Relaxed surfaces of La5Zn2O2 (Ima2)

Miller indices refer to the conventional cell with roughly a = 18.7 Å, b = 7.0 Å, c = 7.2 Å. A slab's termination, or an adsorbate's site, needn't be the most stable one. Unless it was free, the lattice is the bulk crystal's, which may come from another functional.

A (100) slab (20 La, 8 O and 8 Zn atoms), relaxed in r2SCAN+rVV10 with the first 18 atoms held:
36
Lattice="6.9435 0 0 0 7.2396 0 0 0 32.1629" pbc="T T F"
Zn 6.709 1.851 12.767
Zn 3.706 5.471 12.767
La 2.714 1.493 12.953
La 0.758 5.112 12.953
La 5.465 0.073 15.039
O 3.637 1.689 15.039
La 4.951 3.693 15.039
O 6.778 5.309 15.039
La 2.714 1.493 17.124
La 0.758 5.112 17.124
Zn 6.709 1.851 17.311
Zn 3.706 5.471 17.311
La 5.158 3.521 19.249
La 5.257 7.141 19.249
O 3.472 1.661 19.691
O 0 5.28 19.691
La 1.785 3.521 20.132
La 1.687 7.141 20.132
La 3.799 1.636 7.897
La 6.617 5.256 7.897
Zn 6.876 1.639 8.301
Zn 3.539 5.259 8.301
La 1.7 3.419 10.015
La 1.772 7.039 10.015
O 3.484 1.634 10.325
O 6.931 5.254 10.325
La 5.131 3.517 10.757
La 5.284 7.137 10.757
Zn 0.17 1.931 22.044
Zn 3.301 5.551 22.044
La 4.197 1.381 22.321
La 6.219 5.001 22.321
La 1.315 0.152 24.171
La 2.157 3.772 24.171
O 3.025 1.661 24.272
O 0.447 5.281 24.272

A (100) slab (20 La, 8 O and 8 Zn atoms), relaxed in r2SCAN+rVV10 with the first 18 atoms held:
36
Lattice="6.9435 0 0 0 7.2396 0 0 0 32.3098" pbc="T T F"
La 5.465 0.073 12.914
O 3.637 1.689 12.914
La 4.951 3.693 12.914
O 6.778 5.309 12.914
La 2.714 1.493 14.999
La 0.758 5.112 14.999
Zn 6.709 1.851 15.186
Zn 3.706 5.471 15.186
La 5.158 3.521 17.124
La 5.257 7.141 17.124
O 3.472 1.661 17.566
O 0 5.28 17.566
La 1.785 3.521 18.007
La 1.687 7.141 18.007
Zn 0.234 1.851 19.946
Zn 3.238 5.471 19.946
La 4.23 1.493 20.132
La 6.185 5.112 20.132
La 1.239 2.987 7.785
La 2.233 6.607 7.785
O 3.154 1.555 8.345
O 0.317 5.175 8.345
La 4.726 3.5 8.567
La 5.69 7.12 8.567
Zn 6.58 1.999 10.535
Zn 3.836 5.619 10.535
La 2.649 1.382 10.837
La 0.823 5.002 10.837
La 1.502 0.056 22.141
La 1.97 3.675 22.141
O 3.391 1.677 22.268
O 0.081 5.297 22.268
Zn 0.271 1.963 24.22
Zn 3.201 5.582 24.22
La 4.092 1.585 24.319
La 6.323 5.204 24.319

A (011) slab (30 La, 12 O and 12 Zn atoms), relaxed in r2SCAN+rVV10 with the first 18 atoms held:
54
Lattice="10.0311 0 0 -5.0156 9.3041 0 0 0 28.6357" pbc="T T F"
Zn 1.498 2.38 12.831
La 4.045 4.652 12.836
Zn 1.498 6.924 12.831
La 3.777 0.441 12.867
La 3.777 8.863 12.867
Zn 6.19 2.38 13.169
Zn 6.19 6.924 13.169
La -0.801 2.567 14.71
La -0.801 6.737 14.71
O 3.946 4.652 15.274
O 3.811 0 15.374
O 8.827 0 15.374
La 6.321 0.441 15.444
La -3.71 8.863 15.444
O -1.298 4.652 15.513
La 6.301 4.652 15.713
La 3.165 2.567 15.804
La 3.165 6.737 15.804
La -1.545 4.652 7.758
La 8.657 0.217 7.884
La -1.375 9.087 7.884
Zn 6.37 2.063 8.088
Zn -3.661 7.241 8.088
Zn 0.99 2.491 8.292
Zn 0.99 6.813 8.292
La 3.953 2.575 9.775
La 3.953 6.729 9.775
O -1.377 4.652 9.991
O 3.609 0.017 10.307
O 3.609 9.287 10.307
La 1.091 0.463 10.442
La 1.091 8.841 10.442
O 3.404 4.652 10.529
La 7.953 2.526 10.746
La 0.971 4.652 10.687
La -2.078 6.778 10.746
La 9.069 0.443 17.83
La -0.962 8.862 17.83
Zn 6.807 2.369 17.88
La -0.846 4.652 17.864
Zn -3.224 6.935 17.88
Zn 1.423 2.388 18.242
Zn 1.423 6.916 18.242
La 4.609 2.581 19.843
La 4.609 6.723 19.843
O 9.105 0.027 20.292
O -0.926 9.277 20.292
O -0.886 4.652 20.42
O 3.911 4.652 20.421
La 1.615 0.439 20.46
La 1.618 4.652 20.468
La 1.615 8.865 20.46
La 8.569 2.464 20.787
La -1.462 6.84 20.787

A (110) slab (40 La, 16 O and 16 Zn atoms), relaxed in r2SCAN+rVV10 with the first 26 atoms held:
72
Lattice="10.5699 0 0 4.9585 13.6036 0 0 0 28.6507" pbc="T T F"
O 2.53 1.133 12.544
La 7.381 1.268 12.499
O 5.009 7.934 12.544
La 9.86 8.069 12.499
La 8.588 4.68 12.591
La 11.067 11.482 12.591
La 11.028 2.097 12.68
La 13.507 8.899 12.68
Zn 5.736 3.644 13.274
Zn 8.216 10.446 13.274
La 4.129 0.759 14.138
La 6.609 7.561 14.138
O 9.06 6.488 14.325
O 11.539 13.29 14.325
La 11.625 5.732 14.512
La 14.105 12.534 14.512
Zn 9.773 2.173 15.377
Zn 12.252 8.975 15.377
La 4.727 4.394 15.971
La 7.206 11.196 15.971
La 8.257 4.801 16.06
O 2.521 4.989 16.106
La 10.736 11.603 16.06
O 5 11.79 16.106
La 6.985 1.412 16.152
La 9.464 8.214 16.152
La 5.725 11.783 8.012
O 14.177 12.27 8.103
La 3.195 5.066 8.246
Zn 1.449 1.131 9.063
Zn 3.87 7.968 9.054
La 8.962 0.585 9.44
La 12.997 10.738 9.373
La 10.463 3.751 9.461
La 11.439 7.511 9.544
O 4.685 4.134 9.591
O 7.186 10.913 9.571
La 6.989 3.755 9.661
La 9.459 10.541 9.721
Zn 8.338 6.625 10.177
Zn 10.752 13.447 10.222
La 6.213 9.042 10.744
La 3.752 2.243 10.79
O 8.885 2.704 11.072
O 11.404 9.493 11.089
La 6.998 12.604 11.443
Zn 12.073 5.25 11.498
La 4.581 5.795 11.506
Zn 14.501 12.059 11.623
Zn 5.98 7.449 17.026
Zn 3.458 0.66 17.15
La 1.465 3.092 17.167
La 4.002 9.846 17.204
O 6.735 3.501 17.575
O 9.218 10.283 17.56
La 12.939 6.628 17.9
La 15.295 13.424 17.854
Zn 9.798 6.086 18.408
Zn 12.141 12.938 18.499
La 8.865 3.056 18.972
La 11.364 9.847 18.958
O 10.876 1.855 19.056
La 5.378 2.017 19.094
O 13.35 8.69 19.099
La 7.816 8.7 19.193
La 8.735 12.082 19.201
La 6.278 5.476 19.279
Zn 3.37 4.257 19.616
Zn 5.855 11.127 19.579
La 2.014 1.563 20.419
O 6.387 7.413 20.543
La 4.471 8.44 20.645

A (310) slab (30 La, 12 O and 12 Zn atoms), relaxed in r2SCAN+rVV10 with the first 28 atoms held:
54
Lattice="7.2396 0 0 -3.6198 13.9658 0 0 0 30.5639" pbc="T T F"
La -0.099 1.984 12.039
La 3.521 2.057 11.974
La 1.493 12.711 12.083
O -1.93 9.175 12.446
Zn 5.471 5.369 12.798
La 0.073 8.195 13.321
La -2.127 11.252 13.386
O 5.28 1.02 13.492
La 1.493 4.754 13.599
La 3.693 7.811 13.664
Zn 1.851 10.637 14.186
O 1.689 6.832 14.539
La 7.141 0.057 14.945
La 5.112 3.296 14.901
La -0.099 13.949 15.011
Zn 1.851 2.431 15.423
O -1.959 12.397 15.805
Zn -1.768 8.397 16.187
La -0.099 10.845 16.6
La 1.493 7.533 16.709
La 3.521 10.772 16.665
O 5.309 3.996 17.072
Zn 5.471 0.191 17.424
La 0.073 3.017 17.947
La 5.112 6.074 18.012
O 1.661 9.808 18.118
La -2.127 13.542 18.224
La 3.693 2.633 18.289
O 1.922 0.642 8.061
La 0.363 13.938 8.747
La 1.397 2.651 8.856
La -3.201 13.13 9.119
La 1.462 10.065 9.382
Zn 5.497 2.593 9.513
O 1.888 12.254 9.648
La -2.169 8.812 10.261
Zn -1.043 11.528 10.319
La 3.609 5.067 10.385
La -0.016 5.339 10.375
Zn 2.019 7.57 10.964
O 1.656 3.627 11.206
Zn -1.695 13.61 11.675
Zn 2.043 5.452 18.765
O 1.711 1.628 19.292
La 1.626 12.029 19.54
La -0.342 8.908 19.621
La 3.242 8.666 19.686
Zn -2.286 11.143 19.778
O 5.259 7.188 20.264
Zn 5.647 3.184 20.726
La 0.115 5.705 21.048
La 1.515 2.35 21.416
La 3.744 5.463 21.413
O 1.811 4.447 22.085
